Relaxed structures from a DFT study of these cases:
- Al vacancy in Al4Ca (I4/mmm)
- Ca vacancy in Al4Ca (I4/mmm)
- interstitial Al in Al4Ca (I4/mmm)
- interstitial Ca in Al4Ca (I4/mmm)
- Al on Ca's site in Al4Ca (I4/mmm)
- off-center Ca on Al's site in Al4Ca (I4/mmm)

They can include metastable forms and reference structures, such as a clean host or a free molecule. Learned potentials proposed many of the starting structures, and made any amorphous part.

A periodic cell (Al143Ca36), relaxed in r2SCAN:
179
Lattice="-12.993 0 11.2034 0 12.993 11.2034 0 12.993 -11.2034" pbc="T T T"
Al -0.05 10.846 -8.453
Al -0.05 15.14 -8.453
Al -2.165 12.993 -8.426
Al -0.017 8.691 -6.898
Al -4.343 12.993 -6.889
Al -0.017 17.295 -6.898
Ca -2.165 10.852 -5.622
Ca -2.165 15.134 -5.622
Al -0.006 8.682 -4.342
Al -4.35 12.993 -4.333
Al -0.006 17.304 -4.342
Al -2.165 8.629 -2.792
Al -4.326 10.832 -2.801
Al -0.005 10.832 -2.801
Al -6.529 12.993 -2.809
Al -2.165 12.993 -2.801
Al -4.326 15.154 -2.801
Al -0.005 15.154 -2.801
Al -2.165 17.357 -2.792
Al -2.165 6.401 -1.299
Al -6.476 10.834 -1.259
Al -2.165 10.809 -1.269
Al -6.476 15.152 -1.259
Al -2.165 15.177 -1.269
Al -2.165 19.584 -1.299
Ca -0.007 4.282 -0.022
Ca -4.318 8.641 0.006
Ca -0.013 8.641 0.006
Ca -8.65 8.666 0.005
Ca -8.639 12.993 0.007
Ca -4.306 12.993 0.02
Ca -0.025 12.993 0.02
Ca -8.65 17.32 0.005
Ca -4.318 17.345 0.006
Ca -0.013 17.345 0.006
Ca -0.007 21.704 -0.022
Ca -12.882 12.993 0.055
Al -2.165 2.094 1.095
Al -2.165 23.892 1.095
Al -6.494 6.488 1.271
Al -2.165 6.452 1.258
Al -10.814 10.823 1.282
Al -6.468 10.844 1.296
Al -2.165 10.816 1.288
Al -6.468 15.142 1.296
Al -10.814 15.163 1.282
Al -2.165 15.17 1.288
Al -6.494 19.498 1.271
Al -2.165 19.534 1.258
Al -2.165 4.237 2.733
Al -2.165 21.749 2.733
Al -4.281 2.147 2.75
Al -6.5 4.327 2.805
Al -8.662 6.496 2.801
Al -4.326 6.478 2.792
Al -0.005 6.478 2.792
Al -2.165 8.625 2.788
Al -10.824 8.666 2.805
Al -6.492 8.659 2.797
Al -8.644 10.832 2.81
Al -10.79 12.993 2.814
Al -2.165 12.993 2.824
Al -8.644 15.154 2.81
Al -10.824 17.319 2.805
Al -6.492 17.327 2.797
Al -2.165 17.361 2.788
Al -8.662 19.489 2.801
Al -4.326 19.507 2.792
Al -0.005 19.507 2.792
Al -6.5 21.659 2.805
Al -4.281 23.839 2.75
Al -4.312 10.878 2.851
Al -0.019 10.878 2.851
Al -6.403 12.993 2.869
Al -4.312 15.108 2.851
Al -0.019 15.108 2.851
Al -8.671 4.328 4.33
Al -4.314 4.302 4.306
Al -4.335 8.649 4.32
Al -8.653 8.665 4.33
Al -12.981 12.993 4.314
Al -8.617 12.993 4.343
Al -8.653 17.321 4.33
Al -4.335 17.337 4.32
Al -8.671 21.658 4.33
Al -4.314 21.684 4.306
Al -4.259 12.993 4.507
Al -0.072 12.993 4.507
Ca -2.165 10.716 5.547
Ca -2.165 15.27 5.547
Ca -6.517 2.152 5.596
Ca -10.832 6.508 5.597
Ca -6.492 6.485 5.597
Ca -2.165 6.473 5.594
Ca -10.807 10.841 5.596
Ca -6.448 10.834 5.623
Ca -10.807 15.145 5.596
Ca -6.448 15.152 5.623
Ca -10.832 19.478 5.597
Ca -6.492 19.501 5.597
Ca -2.165 19.513 5.594
Ca -6.517 23.834 5.596
Al -8.665 4.331 6.876
Al -4.325 4.311 6.861
Al -4.306 8.632 6.88
Al -0.025 8.632 6.88
Al -8.659 8.662 6.876
Al -12.974 12.993 6.87
Al -8.567 12.993 6.901
Al -8.659 17.324 6.876
Al -4.306 17.354 6.88
Al -0.025 17.354 6.88
Al -8.665 21.655 6.876
Al -4.325 21.675 6.861
Al -3.714 12.993 7.148
Al -0.617 12.993 7.148
Al -6.315 12.993 8.333
Al -8.639 2.172 8.411
Al -10.829 4.33 8.403
Al -6.49 4.325 8.403
Al -12.987 6.519 8.394
Al -8.662 6.496 8.403
Al -4.337 6.474 8.394
Al -10.833 8.668 8.403
Al -6.495 8.663 8.403
Al -8.685 10.821 8.411
Al -4.381 10.778 8.403
Al -10.795 12.993 8.394
Al -8.685 15.165 8.411
Al -4.381 15.208 8.403
Al -10.833 17.318 8.403
Al -6.495 17.323 8.403
Al -12.987 19.467 8.394
Al -8.662 19.489 8.403
Al -4.337 19.512 8.394
Al -10.829 21.656 8.403
Al -6.49 21.661 8.403
Al -8.639 23.814 8.411
Al -2.165 8.843 8.472
Al -2.165 17.143 8.472
Al -2.165 11.444 9.657
Al -2.165 14.542 9.657
Al -10.797 2.14 9.926
Al -10.828 6.494 9.929
Al -6.496 6.499 9.929
Al -10.847 10.834 9.944
Al -6.527 10.853 9.926
Al -6.527 15.133 9.926
Al -10.847 15.152 9.944
Al -10.828 19.492 9.929
Al -6.496 19.487 9.929
Al -10.797 23.846 9.926
Ca -8.674 8.666 11.208
Ca -4.324 8.711 11.182
Ca -8.685 12.993 11.211
Ca -8.674 17.32 11.208
Ca -4.324 17.275 11.182
Ca -4.442 12.993 11.259
Al -10.83 6.488 12.475
Al -10.856 10.844 12.5
Al -6.51 10.823 12.485
Al -10.856 15.142 12.5
Al -6.51 15.163 12.485
Al -10.83 19.498 12.475
Al -10.832 8.659 14
Al -8.68 10.832 14.013
Al -6.534 12.993 14.017
Al -8.68 15.154 14.013
Al -10.832 17.327 14
Al -10.921 12.993 14.072
Al -12.989 8.649 15.524
Al -8.707 12.993 15.547
Al -12.989 17.337 15.524
Ca -10.876 10.834 16.827
Ca -10.876 15.152 16.827
Al -8.757 12.993 18.104
Al -11.009 12.993 19.537
Al -12.943 10.778 19.606
Al -12.943 15.208 19.606

A periodic cell (Al143Ca36), relaxed in r2SCAN:
179
Lattice="-12.993 0 11.2034 0 12.993 11.2034 0 12.993 -11.2034" pbc="T T T"
Ca 0 12.993 -11.195
Al -2.165 13.092 -8.459
Al -0.099 15.158 -8.459
Al -0.004 10.832 -8.399
Al -0.005 8.659 -6.873
Al -4.317 13.007 -6.887
Al -0.014 13.007 -6.887
Al -0.014 17.31 -6.887
Ca -2.165 10.838 -5.618
Ca -2.165 15.158 -5.643
Al -0.004 8.658 -4.324
Al -4.329 12.995 -4.336
Al -0.002 12.995 -4.336
Al -0.002 17.322 -4.336
Al -0.004 6.485 -2.807
Al -2.165 8.625 -2.787
Al -4.333 10.83 -2.805
Al -6.494 12.991 -2.805
Al -2.165 12.984 -2.803
Al -4.34 15.158 -2.803
Al -2.165 17.333 -2.803
Al -2.165 6.415 -1.28
Al -6.495 10.829 -1.27
Al -2.165 10.806 -1.277
Al -6.518 15.158 -1.277
Al -2.165 15.158 -1.279
Al -2.165 19.511 -1.277
Ca -4.331 4.331 0.008
Ca 0 4.331 0.008
Ca -4.322 8.648 -0.002
Ca -0.009 8.648 -0.002
Ca -8.662 8.662 -0.001
Ca -8.676 13.002 -0.002
Ca -4.33 12.994 0.001
Ca -0.001 12.994 0.001
Ca -4.33 17.323 0.001
Ca -0.001 17.323 0.001
Ca -0.009 21.669 -0.002
Al -2.165 2.165 0.971
Al -6.496 6.496 1.277
Al -2.165 6.467 1.279
Al -10.828 10.828 1.277
Al -6.493 10.831 1.277
Al -2.165 10.819 1.273
Al -10.857 15.158 1.279
Al -6.505 15.158 1.273
Al -2.165 15.158 1.272
Al -6.493 19.486 1.277
Al -2.165 19.498 1.273
Al -2.165 23.85 1.279
Al -4.232 2.165 2.744
Al -2.165 4.232 2.744
Al -6.492 4.327 2.804
Al -8.662 6.493 2.804
Al -4.327 6.492 2.804
Al -0.004 6.492 2.804
Al -2.165 8.647 2.795
Al -10.831 8.662 2.804
Al -6.493 8.662 2.804
Al -8.662 10.831 2.804
Al -4.327 10.836 2.807
Al -0.004 10.836 2.807
Al -10.832 12.997 2.804
Al -6.488 12.997 2.807
Al -2.165 12.99 2.802
Al -8.677 15.158 2.795
Al -4.334 15.158 2.802
Al -10.832 17.32 2.804
Al -6.488 17.32 2.807
Al -2.165 17.327 2.802
Al -8.662 19.486 2.804
Al -4.327 19.481 2.807
Al -0.004 19.481 2.807
Al -6.493 21.655 2.804
Al -2.165 21.67 2.795
Al -4.327 23.825 2.804
Al -8.665 4.326 4.33
Al -4.317 4.317 4.316
Al -8.662 8.662 4.33
Al -4.326 8.665 4.33
Al -0.005 8.665 4.33
Al -8.659 12.998 4.33
Al -4.325 12.998 4.348
Al -0.005 12.998 4.348
Al -8.659 17.319 4.33
Al -4.325 17.318 4.348
Al -0.005 17.318 4.348
Al -8.662 21.655 4.33
Al -4.326 21.652 4.33
Ca -6.486 2.165 5.585
Ca -10.834 6.49 5.599
Ca -6.492 6.492 5.601
Ca -2.165 6.486 5.585
Ca -10.832 10.832 5.601
Ca -6.49 10.834 5.599
Ca -2.165 10.843 5.637
Ca -10.838 15.158 5.585
Ca -6.481 15.158 5.637
Ca -2.165 15.158 5.622
Ca -10.832 19.485 5.601
Ca -6.49 19.483 5.599
Ca -2.165 19.474 5.637
Ca -6.492 23.825 5.601
Al -8.666 4.327 6.879
Al -4.329 4.329 6.867
Al -8.662 8.662 6.876
Al -4.327 8.666 6.879
Al -0.004 8.666 6.879
Al -8.658 12.997 6.879
Al -4.287 13.037 6.91
Al -0.044 13.037 6.91
Al -8.658 17.32 6.879
Al -4.287 17.279 6.91
Al -0.044 17.279 6.91
Al -8.662 21.655 6.876
Al -4.327 21.651 6.879
Al -8.699 2.165 8.416
Al -10.839 4.327 8.397
Al -6.494 4.333 8.399
Al -8.663 6.497 8.407
Al -4.333 6.494 8.399
Al -10.827 8.661 8.407
Al -6.497 8.663 8.407
Al -2.165 8.699 8.416
Al -12.991 10.83 8.399
Al -8.661 10.827 8.407
Al -4.327 10.839 8.397
Al -0.004 10.839 8.397
Al -10.83 12.991 8.399
Al -6.485 12.997 8.397
Al -12.984 15.158 8.401
Al -8.625 15.158 8.416
Al -10.83 17.326 8.399
Al -6.485 17.32 8.397
Al -12.991 19.487 8.399
Al -8.661 19.49 8.407
Al -4.327 19.478 8.397
Al -10.827 21.656 8.407
Al -6.497 21.654 8.407
Al -8.663 23.82 8.407
Al -2.165 13.176 8.53
Al -4.148 15.158 8.53
Al -0.183 15.158 8.53
Al -2.165 17.141 8.53
Al -10.909 2.165 9.923
Al -10.831 6.493 9.93
Al -6.495 6.495 9.933
Al -10.829 10.829 9.933
Al -6.493 10.831 9.93
Al -2.165 10.909 9.923
Al -10.806 15.158 9.927
Al -6.415 15.158 9.923
Al -10.829 19.488 9.933
Al -6.493 19.486 9.93
Al -10.831 23.824 9.93
Ca -8.676 4.322 11.201
Ca -8.662 8.662 11.203
Ca -4.322 8.676 11.201
Ca -8.648 13.002 11.201
Ca -4.331 12.993 11.212
Ca -8.648 17.315 11.201
Al -10.828 6.496 12.48
Al -10.831 10.831 12.481
Al -6.496 10.828 12.48
Al -10.819 15.158 12.476
Al -6.467 15.158 12.482
Al -10.831 19.486 12.481
Al -10.831 8.662 14.007
Al -8.662 10.831 14.007
Al -10.836 12.997 14.011
Al -6.492 12.997 14.008
Al -12.99 15.158 14.006
Al -8.647 15.158 13.999
Al -10.836 17.32 14.011
Al -8.665 12.998 15.534
Ca -10.834 10.834 16.802
Ca -10.843 15.158 16.841
Al -8.666 12.997 18.082
Al -10.839 12.997 19.6

A periodic cell (Al143Ca37), relaxed in r2SCAN:
180
Lattice="-12.993 0 11.2034 0 12.993 11.2034 0 12.993 -11.2034" pbc="T T T"
Al -2.165 12.993 -8.415
Al -4.323 12.993 -6.884
Al -0.008 12.993 -6.884
Ca -2.165 10.815 -5.609
Ca -2.165 15.171 -5.609
Al -4.314 12.993 -4.338
Al -0.017 12.993 -4.338
Al -0.007 6.493 -2.797
Al -2.165 8.69 -2.801
Al -4.322 10.837 -2.801
Al -0.009 10.837 -2.801
Al -6.468 12.993 -2.801
Al -2.165 12.993 -2.801
Al -4.322 15.149 -2.801
Al -0.009 15.149 -2.801
Al -2.165 17.296 -2.801
Al -0.007 19.493 -2.797
Al -2.165 6.545 -1.267
Al -6.499 10.823 -1.285
Al -2.165 10.844 -1.263
Al -2.165 15.142 -1.263
Al -6.499 15.162 -1.285
Al -2.165 19.441 -1.267
Ca -4.338 8.673 0
Ca -8.662 12.993 0.003
Ca -4.343 12.993 0.007
Ca -4.338 17.313 0
Ca -4.343 4.385 0.05
Ca -12.972 12.993 0.095
Ca -4.343 21.601 0.05
Al -2.165 2.215 1.305
Al -6.503 6.504 1.273
Al -2.165 6.514 1.283
Al -10.826 10.813 1.283
Al -6.512 10.821 1.258
Al -2.165 10.836 1.283
Al -10.826 15.173 1.283
Al -6.512 15.165 1.258
Al -2.165 15.15 1.283
Al -6.503 19.482 1.273
Al -2.165 19.472 1.283
Al -2.165 23.77 1.305
Al -4.334 2.185 2.818
Al -6.494 4.344 2.808
Al -2.165 4.369 2.842
Al -8.662 6.496 2.801
Al -4.336 6.501 2.801
Al -10.83 8.649 2.808
Al -6.509 8.664 2.794
Al -2.165 8.669 2.807
Al -12.99 10.808 2.818
Al -8.667 10.823 2.8
Al -4.35 10.824 2.784
Al -10.835 12.993 2.795
Al -6.535 12.993 2.759
Al -2.165 12.993 2.813
Al -12.99 15.178 2.818
Al -8.667 15.163 2.8
Al -4.35 15.161 2.784
Al -10.83 17.337 2.808
Al -6.509 17.321 2.794
Al -2.165 17.317 2.807
Al -8.662 19.489 2.801
Al -4.336 19.485 2.801
Al -6.494 21.642 2.808
Al -2.165 21.617 2.842
Al -4.334 23.801 2.818
Al -8.655 4.338 4.329
Al -4.338 4.347 4.343
Al -12.986 8.646 4.343
Al -8.669 8.655 4.329
Al -4.346 8.661 4.318
Al -8.679 12.993 4.319
Al -4.381 12.993 4.297
Al -12.986 17.34 4.343
Al -8.669 17.331 4.329
Al -4.346 17.325 4.318
Al -8.655 21.648 4.329
Al -4.338 21.639 4.343
Ca -2.165 10.807 5.506
Ca -2.165 15.179 5.506
Ca -6.485 2.173 5.602
Ca -10.822 6.496 5.61
Ca -6.502 6.497 5.61
Ca -2.165 6.497 5.599
Ca -10.839 10.82 5.602
Ca -6.551 10.815 5.551
Ca -10.839 15.165 5.602
Ca -6.551 15.171 5.551
Ca -10.822 19.49 5.61
Ca -6.502 19.489 5.61
Ca -2.165 19.489 5.599
Ca -6.485 23.813 5.602
Al -4.529 12.993 6.812
Al -8.667 4.333 6.877
Al -4.335 4.334 6.886
Al -12.989 8.659 6.886
Al -8.657 8.66 6.877
Al -4.339 8.655 6.861
Al -8.71 12.993 6.869
Al -12.989 17.327 6.886
Al -8.657 17.326 6.877
Al -4.339 17.331 6.861
Al -8.667 21.653 6.877
Al -4.335 21.652 6.886
Al -8.666 2.159 8.399
Al -10.837 4.321 8.403
Al -6.505 4.34 8.403
Al -8.662 6.496 8.403
Al -4.324 6.5 8.406
Al -2.165 8.584 8.368
Al -10.819 8.653 8.403
Al -6.487 8.672 8.403
Al -8.658 10.834 8.399
Al -4.349 10.81 8.403
Al -10.856 12.993 8.403
Al -6.575 12.993 8.437
Ca -2.165 12.993 8.403
Al -8.658 15.152 8.399
Al -4.349 15.176 8.403
Al -10.819 17.333 8.403
Al -6.487 17.314 8.403
Al -2.165 17.402 8.368
Al -8.662 19.489 8.403
Al -4.324 19.486 8.406
Al -6.505 21.646 8.403
Al -10.837 21.665 8.403
Al -8.666 23.827 8.399
Al -10.82 2.174 9.944
Al -10.826 6.491 9.928
Al -6.498 6.502 9.928
Al -10.825 10.823 9.919
Al -6.504 10.819 9.944
Al -10.825 15.162 9.919
Al -6.504 15.167 9.944
Al -10.826 19.495 9.928
Al -6.498 19.484 9.928
Al -10.82 23.812 9.944
Al -2.165 10.629 9.994
Al -2.165 15.357 9.994
Ca -8.662 4.336 11.196
Ca -12.986 8.673 11.203
Ca -8.662 8.657 11.196
Ca -12.981 12.993 11.211
Ca -8.662 12.993 11.206
Ca -12.986 17.313 11.203
Ca -8.662 17.329 11.196
Ca -8.662 21.65 11.196
Ca -12.981 4.385 11.254
Ca -4.352 12.993 11.299
Ca -12.981 21.601 11.254
Al -10.821 6.504 12.476
Al -10.812 10.821 12.462
Al -6.498 10.813 12.487
Al -10.812 15.165 12.462
Al -6.498 15.173 12.487
Al -10.821 19.482 12.476
Al -12.988 6.501 14.005
Al -10.815 8.664 13.997
Al -12.974 10.824 13.988
Al -8.657 10.823 14.004
Al -10.789 12.993 13.963
Al -6.489 12.993 13.998
Al -12.974 15.161 13.988
Al -8.657 15.163 14.004
Al -10.815 17.321 13.997
Al -12.988 19.485 14.005
Al -12.978 8.661 15.522
Al -12.943 12.993 15.5
Al -8.645 12.993 15.522
Al -12.978 17.325 15.522
Ca -10.773 10.815 16.755
Ca -10.773 15.171 16.755
Al -12.795 12.993 18.015
Al -12.985 8.655 18.064
Al -8.614 12.993 18.072
Al -12.985 17.331 18.064
Al -12.975 10.81 19.606
Al -10.749 12.993 19.64
Al -12.975 15.176 19.606

A periodic cell (Al143Ca37), relaxed in r2SCAN:
180
Lattice="-12.993 0 11.2034 0 12.993 11.2034 0 12.993 -11.2034" pbc="T T T"
Al -2.165 13.068 -8.46
Al -0.075 15.158 -8.46
Al -4.315 13.009 -6.897
Al -0.016 13.009 -6.897
Al -0.016 17.308 -6.897
Ca -2.165 10.851 -5.656
Ca -2.165 15.158 -5.639
Al -4.315 13.009 -4.346
Al -0.016 13.009 -4.346
Al -0.016 17.308 -4.346
Al -0.021 6.61 -2.815
Al -2.165 8.759 -2.825
Al -4.315 10.865 -2.793
Al -0.016 10.865 -2.793
Al -6.459 13.009 -2.793
Al -2.165 13.022 -2.8
Al -4.302 15.158 -2.8
Al -0.029 15.158 -2.8
Al -2.165 17.295 -2.8
Al -0.016 19.452 -2.793
Al -6.49 10.834 -1.27
Al -2.165 6.674 -1.201
Al -2.165 10.874 -1.249
Al -6.45 15.158 -1.249
Al -2.165 15.158 -1.24
Al -2.165 19.442 -1.249
Ca -4.348 8.693 0.025
Ca -8.631 12.976 0.025
Ca -4.327 12.997 0.036
Ca -0.004 12.997 0.036
Ca -8.631 17.341 0.025
Ca -4.327 17.32 0.036
Ca -0.004 17.32 0.036
Ca -4.348 21.624 0.025
Al -2.165 2.165 1.059
Al -6.499 6.499 1.248
Al -10.825 10.825 1.248
Al -2.165 6.487 1.315
Al -6.497 10.827 1.28
Al -2.165 10.832 1.301
Al -10.837 15.158 1.315
Al -6.492 15.158 1.301
Al -2.165 15.158 1.311
Al -6.497 19.49 1.28
Al -2.165 19.485 1.301
Al -2.165 23.83 1.315
Al -4.256 2.165 2.744
Al -2.165 4.256 2.744
Al -6.486 4.35 2.79
Al -8.653 6.507 2.792
Al -4.35 6.486 2.79
Al -10.817 8.671 2.792
Al -6.507 8.653 2.792
Al -2.165 8.654 2.814
Al -12.974 10.838 2.79
Al -8.671 10.817 2.792
Al -4.342 10.835 2.817
Al -10.838 12.974 2.79
Al -6.489 12.982 2.817
Al -2.165 12.992 2.838
Al -8.67 15.158 2.814
Al -4.332 15.158 2.838
Al 0.001 15.158 2.838
Al -10.838 17.343 2.79
Al -6.489 17.335 2.817
Al -2.165 17.325 2.838
Al -8.671 19.5 2.792
Al -4.342 19.482 2.817
Al -6.507 21.664 2.792
Al -2.165 21.662 2.814
Al -4.35 23.831 2.79
Al -8.647 4.347 4.315
Al -4.315 4.315 4.306
Al -4.347 8.647 4.315
Al -12.977 8.677 4.315
Al -8.662 8.662 4.329
Al -8.677 12.977 4.315
Al -8.677 17.34 4.315
Al -8.662 21.655 4.329
Al -4.347 21.67 4.315
Al -4.339 12.985 4.372
Al -4.339 17.332 4.372
Ca -6.473 2.165 5.548
Ca -2.165 6.473 5.548
Ca -2.165 10.754 5.522
Ca -10.851 15.158 5.548
Ca -6.57 15.158 5.522
Ca -2.165 15.158 5.525
Ca -2.165 19.563 5.522
Ca -10.81 6.514 5.604
Ca -6.49 6.49 5.59
Ca -10.834 10.834 5.59
Ca -6.514 10.81 5.604
Ca -10.834 19.483 5.59
Ca -6.514 19.507 5.604
Ca -6.49 23.827 5.59
Al -8.6 4.336 6.856
Al -4.315 4.315 6.858
Al -4.336 8.6 6.856
Al -12.988 8.724 6.856
Al -8.662 8.662 6.877
Al -8.724 12.988 6.856
Al -4.333 12.991 6.945
Al -8.724 17.329 6.856
Al -4.333 17.326 6.945
Al -8.662 21.655 6.877
Al -4.336 21.717 6.856
Al -2.165 12.441 8.25
Al -4.883 15.158 8.25
Al -2.165 17.876 8.25
Al -8.565 2.165 8.378
Al -10.714 4.31 8.388
Al -6.459 4.315 8.411
Al -8.648 6.493 8.398
Al -4.315 6.459 8.411
Al -6.493 8.648 8.398
Al -2.165 8.565 8.378
Al -10.831 8.676 8.398
Al -4.31 10.714 8.388
Al -0.021 10.714 8.388
Al -8.676 10.831 8.398
Al -10.865 13.009 8.411
Al -6.61 13.014 8.388
Al -8.759 15.158 8.378
Al -10.865 17.308 8.411
Al -6.61 17.303 8.388
Al -8.676 19.486 8.398
Al -4.31 19.603 8.388
Al -10.831 21.641 8.398
Al -6.493 21.669 8.398
Al -8.648 23.823 8.398
Ca -2.165 15.158 9.174
Al -10.831 6.493 9.903
Al -6.49 6.49 9.933
Al -10.834 10.834 9.933
Al -6.493 10.831 9.903
Al -10.834 19.483 9.933
Al -6.493 19.486 9.903
Al -10.831 23.824 9.903
Al -10.65 2.165 10.003
Al -2.165 10.65 10.003
Al -10.874 15.158 9.954
Al -6.674 15.158 10.003
Ca -12.968 4.356 11.133
Ca -4.356 12.968 11.133
Ca -4.356 17.349 11.133
Ca -12.976 8.693 11.229
Ca -8.662 8.662 11.19
Ca -8.693 12.976 11.229
Ca -8.693 17.341 11.229
Ca -12.976 21.624 11.229
Ca -8.662 21.655 11.19
Al -10.825 6.499 12.452
Al -10.827 10.827 12.483
Al -6.499 10.825 12.452
Al -10.832 15.158 12.505
Al -6.487 15.158 12.518
Al -10.827 19.49 12.483
Al -12.974 6.486 13.994
Al -10.817 8.653 13.995
Al -12.982 10.835 14.021
Al -8.653 10.817 13.995
Al -10.835 12.982 14.021
Al -6.486 12.974 13.994
Al -8.654 15.158 14.017
Al -10.835 17.335 14.021
Al -12.982 19.482 14.021
Al -12.977 8.647 15.518
Al -8.647 12.977 15.518
Al -12.985 12.985 15.575
Al -12.985 17.332 15.575
Ca -10.754 15.158 16.725
Ca -10.81 10.81 16.807
Al -12.988 8.6 18.059
Al -12.991 12.991 18.149
Al -8.6 12.988 18.059
Al -12.991 17.326 18.149
Al -12.441 15.158 19.454
Al -10.714 13.014 19.591
Ca -12.968 12.968 22.337

A periodic cell (Al145Ca35), relaxed in r2SCAN:
180
Lattice="-12.993 0 11.2034 0 12.993 11.2034 0 12.993 -11.2034" pbc="T T T"
Al 0 10.832 -8.37
Al -2.156 12.995 -8.385
Al 0 15.138 -8.407
Al 0 8.658 -6.868
Al -4.329 12.982 -6.871
Al 0 12.997 -6.852
Al 0 17.311 -6.881
Ca -2.163 10.824 -5.585
Ca -2.17 15.155 -5.593
Al 0 8.651 -4.321
Al -4.336 12.989 -4.324
Al 0 12.997 -4.312
Al 0 17.322 -4.331
Al 0 6.485 -2.797
Al -2.17 8.658 -2.798
Al -4.342 10.823 -2.796
Al 0 10.823 -2.797
Al -6.505 12.996 -2.801
Al -2.171 12.998 -2.795
Al -4.337 15.16 -2.801
Al 0 15.165 -2.792
Al -2.165 17.336 -2.8
Al 0 19.492 -2.806
Al -2.168 6.492 -1.273
Al -6.515 10.83 -1.275
Al -2.17 10.828 -1.274
Al -6.504 15.162 -1.274
Al -2.171 15.168 -1.273
Al -2.163 19.509 -1.275
Al 0 0.649 0
Ca -4.318 4.316 0
Ca 0 4.347 0
Ca -8.691 8.691 0
Ca -4.337 8.663 0
Ca 0 8.659 0
Ca -8.66 12.992 0
Ca -4.337 12.994 0
Ca 0 12.998 0
Ca -4.332 17.331 0
Ca 0 17.332 0
Ca 0 21.664 0
Al -2.15 2.135 1.266
Al -6.502 6.501 1.274
Al -2.168 6.492 1.273
Al -6.515 10.83 1.275
Al -2.17 10.828 1.274
Al -10.889 10.884 1.265
Al -10.843 15.128 1.266
Al -6.504 15.162 1.274
Al -2.171 15.168 1.273
Al -6.491 19.493 1.274
Al -2.163 19.509 1.275
Al -2.104 23.877 1.265
Al -4.327 2.158 2.802
Al -6.497 4.332 2.803
Al -2.168 4.316 2.79
Al -8.666 6.501 2.805
Al -4.334 6.489 2.799
Al 0 6.485 2.797
Al -10.824 8.694 2.794
Al -6.508 8.665 2.803
Al -2.17 8.658 2.798
Al -8.697 10.817 2.788
Al -4.342 10.823 2.796
Al 0 10.823 2.797
Al -10.837 12.995 2.818
Al -6.505 12.996 2.801
Al -2.171 12.998 2.795
Al -8.666 15.151 2.802
Al -4.337 15.16 2.801
Al 0 15.165 2.792
Al -10.825 17.309 2.79
Al -6.496 17.325 2.803
Al -2.165 17.336 2.8
Al -8.659 19.482 2.799
Al -4.327 19.494 2.805
Al 0 19.492 2.806
Al -6.485 21.658 2.803
Al -2.169 21.687 2.794
Al -4.296 23.81 2.788
Al -8.662 4.333 4.329
Al -4.329 4.323 4.327
Al -8.667 8.662 4.336
Al -4.338 8.655 4.322
Al 0 8.651 4.321
Al -8.664 12.982 4.333
Al -4.336 12.989 4.324
Al 0 12.997 4.312
Al -8.664 17.316 4.327
Al -4.331 17.326 4.329
Al 0 17.322 4.331
Al -8.655 21.648 4.322
Al -4.326 21.655 4.336
Ca -6.496 2.164 5.602
Ca -10.825 6.493 5.604
Ca -6.496 6.493 5.602
Ca -2.168 6.493 5.6
Ca -10.83 10.824 5.619
Ca -6.496 10.818 5.602
Ca -2.163 10.824 5.585
Ca -10.823 15.155 5.61
Ca -6.496 15.157 5.602
Ca -2.17 15.155 5.593
Ca -10.825 19.486 5.6
Ca -6.496 19.486 5.602
Ca -2.168 19.486 5.604
Ca -6.496 23.811 5.602
Al -8.664 4.323 6.876
Al -4.331 4.333 6.875
Al -8.655 8.655 6.881
Al -4.326 8.662 6.867
Al 0 8.658 6.868
Al -8.657 12.989 6.88
Al -4.329 12.982 6.871
Al 0 12.997 6.852
Al -8.662 17.326 6.875
Al -4.329 17.316 6.876
Al 0 17.311 6.881
Al -4.338 21.648 6.881
Al -8.667 21.655 6.867
Al -8.666 2.158 8.401
Al -10.825 4.316 8.413
Al -6.496 4.332 8.4
Al -8.659 6.489 8.405
Al -4.327 6.501 8.398
Al -10.823 8.658 8.406
Al -6.485 8.665 8.401
Al -2.169 8.694 8.41
Al -8.651 10.823 8.407
Al -4.296 10.817 8.415
Al 0 10.832 8.37
Al -10.822 12.998 8.408
Al -6.488 12.996 8.402
Al -2.156 12.995 8.385
Al 0 15.138 8.407
Al -8.656 15.16 8.403
Al -4.327 15.151 8.401
Al -10.828 17.336 8.403
Al -6.497 17.325 8.4
Al -2.168 17.309 8.413
Al -8.666 19.494 8.398
Al -4.334 19.482 8.405
Al -10.824 21.687 8.41
Al -6.508 21.658 8.401
Al -8.697 23.81 8.415
Al -10.843 2.135 9.937
Al -10.825 6.492 9.93
Al -6.491 6.501 9.93
Al -10.823 10.828 9.929
Al -6.478 10.83 9.929
Al -2.104 10.884 9.938
Al -2.15 15.128 9.937
Al -10.822 15.168 9.93
Al -6.489 15.162 9.93
Al -10.83 19.509 9.928
Al -6.502 19.493 9.93
Al -10.889 23.877 9.938
Ca -8.675 4.316 11.203
Ca -8.656 8.663 11.203
Ca -4.302 8.691 11.203
Ca -8.656 12.994 11.203
Ca -4.333 12.992 11.203
Ca -8.661 17.331 11.203
Al -10.825 6.492 12.477
Al -10.823 10.828 12.478
Al -6.478 10.83 12.478
Al -10.822 15.168 12.477
Al -6.489 15.162 12.477
Al -10.83 19.509 12.479
Al -10.823 8.658 14.001
Al -8.651 10.823 14
Al -10.822 12.998 13.999
Al -6.488 12.996 14.005
Al -8.656 15.16 14.004
Al -10.828 17.336 14.004
Al -8.657 12.989 15.527
Ca -10.83 10.824 16.788
Ca -10.823 15.155 16.797
Al -8.664 12.982 18.074
Al -10.837 12.995 19.588
